Relaxed surfaces of CdSe2 (Pa-3)

Miller indices refer to the conventional cell with roughly a = 6.7 Å. A slab's termination, or an adsorbate's site, needn't be the most stable one. Unless it was free, the lattice is the bulk crystal's, which may come from another functional.

A (100) slab (8 Cd and 16 Se atoms), relaxed in r2SCAN+rVV10:
24
Lattice="6.639 0 0 0 6.639 0 0 0 25.7067" pbc="T T F"
Se 2.669 0.782 7.053
Se 0.65 4.101 7.053
Cd 0.236 0.029 8.063
Cd 3.084 3.348 8.063
Se 5.917 2.672 8.379
Se 4.041 5.991 8.379
Se 2.591 2.581 10.597
Se 0.729 5.9 10.597
Cd 6.51 3.248 11.05
Cd 3.449 6.567 11.05
Se 5.984 0.648 11.929
Se 3.975 3.967 11.929
Se 2.664 0.648 13.778
Se 0.655 3.967 13.778
Cd 3.19 3.248 14.657
Cd 0.129 6.567 14.657
Se 5.91 2.581 15.11
Se 4.048 5.9 15.11
Se 2.598 2.672 17.328
Se 0.722 5.991 17.328
Cd 3.555 0.029 17.644
Cd 6.403 3.348 17.644
Se 5.989 0.782 18.654
Se 3.97 4.101 18.654

A (210) slab (16 Cd and 32 Se atoms), relaxed in r2SCAN+rVV10:
48
Lattice="6.639 0 0 0 14.8453 0 0 0 26.2563" pbc="T T F"
Se 2.322 3.03 7.626
Se 6.389 11.393 7.792
Se 6.221 0.485 8.106
Se 4.036 7.807 8.206
Cd 3.919 11.625 8.155
Cd 3.796 1.289 8.772
Se 0.324 2.672 8.776
Cd 6.434 8.906 8.892
Se 2.601 9.537 8.977
Se 0.728 6.264 9.199
Se 2.663 13.689 9.244
Cd 6.574 13.156 9.872
Cd 3.308 6.119 10.2
Se 5.98 5.589 11.002
Se 4.049 13.059 11.094
Se 4.178 2.071 11.37
Se 5.923 9.454 11.489
Cd 0.22 2.951 11.688
Cd 3.273 10.36 11.653
Se 2.788 3.923 11.881
Se 0.675 11.319 11.924
Se 0.715 0.242 12.054
Se 2.665 7.719 12.339
Cd 3.287 0.132 13.148
Cd 6.606 7.291 13.108
Se 5.984 14.549 13.918
Se 4.035 7.181 14.202
Se 3.994 10.949 14.332
Se 6.108 3.5 14.375
Cd 3.539 4.471 14.568
Cd 6.593 11.908 14.603
Se 2.603 12.814 14.767
Se 0.858 5.351 14.886
Se 0.73 9.209 15.162
Se 2.66 1.834 15.255
Cd 6.627 1.304 16.057
Cd 3.255 9.112 16.384
Se 5.983 8.579 17.012
Se 4.048 1.158 17.057
Se 5.92 12.731 17.28
Cd 3.114 13.362 17.364
Se 3.644 4.751 17.481
Cd 0.477 6.134 17.485
Se 0.717 14.461 18.05
Cd 0.599 10.643 18.102
Se 2.901 6.937 18.15
Se 3.07 10.875 18.464
Se 5.642 4.393 18.63

A (511) slab (32 Cd and 64 Se atoms), relaxed in r2SCAN+rVV10 with the first 36 atoms held:
96
Lattice="9.389 0 0 4.6945 24.3934 0 0 0 24.6403" pbc="T T F"
Se 9.389 7.972 11.023
Se 2.347 0.665 11.062
Se 3.727 7.041 11.286
Cd 2.347 9.486 11.306
Cd 7.042 9.486 11.306
Se 10.356 11.931 11.325
Se 8.009 19.238 11.286
Cd 4.695 21.683 11.306
Cd 9.389 21.683 11.306
Se 10.769 24.128 11.325
Se 11.736 18.307 11.55
Se 4.695 11 11.589
Se 4.695 3.455 12.301
Se 11.736 20.541 12.34
Se 8.422 2.524 12.564
Cd 2.347 4.969 12.583
Cd 7.042 4.969 12.583
Se 5.662 7.414 12.603
Se 3.315 14.721 12.564
Cd 4.695 17.166 12.583
Cd 9.389 17.166 12.583
Se 6.074 19.611 12.603
Se 7.042 13.79 12.827
Se 9.389 6.483 12.866
Se 7.042 16.024 13.617
Se 4.695 23.331 13.578
Se 8.009 10.204 13.842
Se 8.422 22.4 13.842
Cd 2.347 0.452 13.861
Cd 7.042 0.452 13.861
Se 0.967 2.897 13.881
Cd 4.695 12.648 13.861
Cd 9.389 12.648 13.861
Se 10.769 15.093 13.881
Se 4.695 1.966 14.144
Se 2.347 9.273 14.105
Se 4.247 21.529 6.958
Se 5.205 23.652 7.181
Se 4.936 0.289 7.303
Se 8.077 8.566 7.312
Se 11.442 12.536 7.26
Se 8.391 20.463 7.282
Se 2.471 7.014 7.574
Cd 7.696 23.038 7.704
Cd 9.629 10.705 7.836
Cd 4.175 10.972 7.913
Cd 11.375 22.913 7.882
Se 9.261 16.928 8.231
Se 2.358 9.168 8.534
Se 3.754 16.04 8.452
Se 3.316 3.666 8.589
Se 6.081 8.907 8.583
Se 7.181 2.934 8.794
Cd 9.465 6.462 8.768
Cd 11.617 18.227 8.843
Cd 7.08 18.624 8.821
Se 10.24 20.638 8.767
Se 4.584 20.083 8.868
Cd 4.641 6.035 8.964
Se 7.14 5.164 9.631
Cd 11.656 13.881 9.618
Cd 4.818 1.651 9.701
Se 4.837 12.656 9.877
Se 5.595 16.514 9.887
Se 1.462 4.206 9.975
Se 12.751 23.791 10.029
Cd 9.354 1.896 10.097
Se 8.37 11.635 10.051
Cd 7.127 14.202 10.18
Se 9.455 15.544 10.154
Se 7.074 22.788 10.381
Cd 4.8 8.453 14.945
Se 2.284 11.517 14.923
Se 9.522 18.793 15.021
Cd 7.028 20.272 15.04
Cd 11.836 20.649 15.039
Cd 9.022 7.988 15.06
Se 3.862 18.241 15.145
Se 3.04 6.002 15.159
Se 6.185 10.758 15.282
Se 10.285 22.872 15.285
Se 4.818 21.993 15.54
Se 6.725 4.837 15.553
Cd 4.078 3.737 16.027
Cd 12.176 15.916 16.018
Cd 9.278 3.856 16.197
Se 6.737 7.096 16.338
Cd 6.386 15.789 16.312
Se 8.449 1.262 16.534
Se 10.512 6.285 16.539
Se 4.499 14.078 16.457
Se 5.743 18.413 16.587
Se 1.346 0.6 16.715
Se 8.901 15.251 16.811
Se 9.896 17.357 16.948
Se 2.2 2.666 17.572

A (201) slab (16 Cd and 32 Se atoms), relaxed in r2SCAN+rVV10 with the first 20 atoms held:
48
Lattice="6.639 0 0 0 14.8453 0 0 0 26.6074" pbc="T T F"
Cd 3.32 0 11.077
Cd 0 7.423 11.077
Se 5.955 13.928 11.383
Se 0.684 10.086 11.644
Se 4.004 7.729 11.995
Se 2.635 3.887 12.255
Cd 0 2.969 12.561
Cd 3.32 10.392 12.561
Se 4.004 2.051 12.867
Se 2.635 13.055 13.128
Se 5.955 10.698 13.479
Se 0.684 6.856 13.74
Cd 3.32 5.938 14.046
Cd 0 13.361 14.046
Se 5.955 5.02 14.352
Se 0.684 1.179 14.613
Se 4.004 13.667 14.964
Se 2.635 9.825 15.225
Cd 3.32 1.485 15.53
Cd 0 8.907 15.53
Se 2.437 0.897 7.262
Se 0.823 9.902 7.842
Cd 0.231 1.809 8.402
Se 5.949 8.14 8.402
Se 0.685 4.427 8.549
Cd 3.354 9.144 8.689
Se 4.019 1.769 8.828
Se 2.796 13.039 9.042
Cd 3.23 4.235 9.649
Cd 0.387 11.907 9.676
Se 4.153 11.286 10.017
Se 2.664 6.991 10.171
Se 5.939 4.771 10.453
Se 0.691 0.947 10.913
Se 4.011 7.96 15.694
Se 2.62 4.136 16.154
Se 5.983 1.916 16.437
Se 0.833 12.467 16.59
Cd 3.706 11.845 16.931
Cd 6.549 4.672 16.958
Se 6.116 10.714 17.565
Se 0.699 7.138 17.779
Cd 0.034 14.608 17.919
Se 4.004 4.48 18.059
Se 2.63 0.767 18.205
Cd 3.551 7.099 18.205
Se 4.143 13.85 18.765
Se 5.756 8.01 19.346
